Relaxed surfaces of Zn4SeS3 (R3m)

Miller indices refer to the conventional cell with roughly a = 3.9 Å, c = 38.3 Å. A slab's termination, or an adsorbate's site, needn't be the most stable one. Unless it was free, the lattice is the bulk crystal's, which may come from another functional.

A (11-20) slab (18 S, 6 Se and 24 Zn atoms), relaxed in r2SCAN:
48
Lattice="6.6839 0 0 2.228 12.6125 0 0 0 23.5873" pbc="T T F"
Se 6.642 11.702 6.607
S 6.686 2.334 6.895
S 2.24 5.41 6.92
S 4.469 8.491 6.914
Zn 6.419 0.133 7.3
Zn 6.444 9.471 7.43
Zn 1.987 3.242 7.471
Zn 4.22 6.329 7.488
Zn 5.664 12.522 8.68
Zn 5.64 3.019 8.843
Zn 1.172 6.139 8.839
Zn 3.397 9.211 8.83
S 3.424 2.239 8.934
S 7.85 8.479 8.942
Se 3.399 11.663 8.861
S 5.645 5.355 8.977
Se 6.724 11.673 10.746
S 6.757 2.268 10.809
S 2.288 5.362 10.8
S 4.497 8.47 10.811
Zn 2.304 3.014 10.873
Zn 4.511 6.126 10.896
Zn 6.727 9.221 10.878
Zn 2.304 12.548 10.863
Zn 5.646 3.014 12.714
Zn 1.169 6.126 12.691
Zn 3.385 9.221 12.709
Zn 5.646 12.548 12.724
S 3.415 2.268 12.779
S 5.63 5.362 12.788
S 7.839 8.47 12.777
Se 3.382 11.673 12.842
S 2.303 5.355 14.61
S 4.509 8.479 14.646
S 6.766 2.239 14.653
Zn 2.298 3.019 14.745
Zn 4.514 6.139 14.749
Se 6.741 11.663 14.727
Zn 6.738 9.211 14.758
Zn 2.322 12.522 14.908
Zn 5.329 3.242 16.117
Zn 7.562 6.329 16.099
Zn 3.102 9.471 16.157
Zn 3.077 0.133 16.288
S 3.344 2.334 16.692
S 5.582 5.41 16.668
S 7.811 8.491 16.673
Se 3.3 11.702 16.98

A (1 0 -1 16) slab (18 S, 6 Se and 24 Zn atoms), relaxed in r2SCAN with the first 16 atoms held:
48
Lattice="3.8589 0 0 0 21.8347 0 0 0 23.7631" pbc="T T F"
Zn 0 5.454 10.831
Se 1.929 4.017 10.932
S 1.929 9.525 10.863
Zn 0 10.868 10.893
S 1.929 14.946 10.916
Zn 0 16.29 10.946
S 1.929 20.367 10.969
Zn 0 21.709 11.002
Zn 1.929 8.182 12.761
S 0 12.253 12.793
Zn 1.929 13.596 12.824
S 0 17.674 12.846
S 0 1.261 12.899
Zn 1.929 2.602 12.932
Se 0 6.745 12.862
Zn 1.929 19.018 12.876
Se 1.929 20.077 6.797
S 1.929 4.058 6.945
S 1.929 9.505 6.977
S 1.929 14.927 7.027
Zn 0 21.275 7.405
Zn 0 5.097 7.496
Zn 0 10.549 7.525
Zn 0 15.969 7.576
Zn 1.929 2.719 8.828
Zn 1.929 8.198 8.888
Zn 1.929 13.625 8.943
Se 0 1.242 8.952
S 0 6.852 8.959
S 0 12.278 9.016
Zn 1.929 19.019 9.001
S 0 17.682 9.087
S 1.929 15.017 14.684
S 1.929 3.982 14.823
Se 1.929 9.558 14.788
Zn 0 11.04 14.843
Zn 0 16.351 14.796
S 1.929 20.396 14.768
Zn 0 5.327 14.919
Zn 0 21.74 14.853
Zn 1.929 18.641 16.232
Zn 1.929 2.221 16.278
Zn 1.929 7.689 16.283
Zn 1.929 13.406 16.274
S 0 1.167 16.798
S 0 6.633 16.823
S 0 17.59 16.756
Se 0 12.254 16.96

A (11-23) slab (18 S, 6 Se and 24 Zn atoms), relaxed in r2SCAN with the first 18 atoms held:
48
Lattice="6.6839 0 0 -1.114 12.7592 0 0 0 25.0131" pbc="T T F"
Zn 0 8.556 10.414
Se 0 10.978 10.785
Zn 2.228 11.88 10.923
S 3.342 1.42 11.274
Zn 5.57 2.162 11.388
S 5.57 4.472 11.741
Zn 1.114 5.215 11.855
S 1.114 7.525 12.208
Zn 3.342 8.264 12.321
Se 3.342 10.686 12.692
Zn 5.57 11.588 12.83
S 0 1.128 13.182
Zn 2.228 1.87 13.295
S 2.228 4.18 13.648
Zn 4.456 4.923 13.762
S 4.456 7.233 14.115
Zn 0 7.972 14.229
Se 0 10.394 14.599
Se -0.153 11.64 6.577
S 3.319 2.068 7.416
Zn 1.763 12.599 7.352
S 5.535 5.044 7.902
Zn 5.315 2.798 8.114
S 1.001 8.11 8.375
Zn 0.813 5.886 8.581
Zn -1 12.026 8.698
Se 3.32 11.318 8.809
Zn 2.963 8.977 8.985
S 0.03 1.596 9.445
Zn 2.218 2.401 9.387
S 2.252 4.707 9.907
Zn 4.454 5.506 9.869
S 4.443 7.81 10.337
Zn 2.305 11.17 14.835
S 3.367 0.778 15.063
Zn 5.589 1.525 15.214
S 5.57 3.885 15.553
Zn 1.155 4.543 15.65
S 1.25 6.926 15.935
Zn 3.491 7.9 16.162
Zn 5.27 11.242 16.316
Zn 1.921 1.501 16.642
Se 3.238 10.165 16.86
S 6.606 0.584 17.086
Zn 4.059 4.536 17.119
Zn -0.422 6.849 17.266
S 2.094 3.583 17.541
S 4.303 6.623 18.057
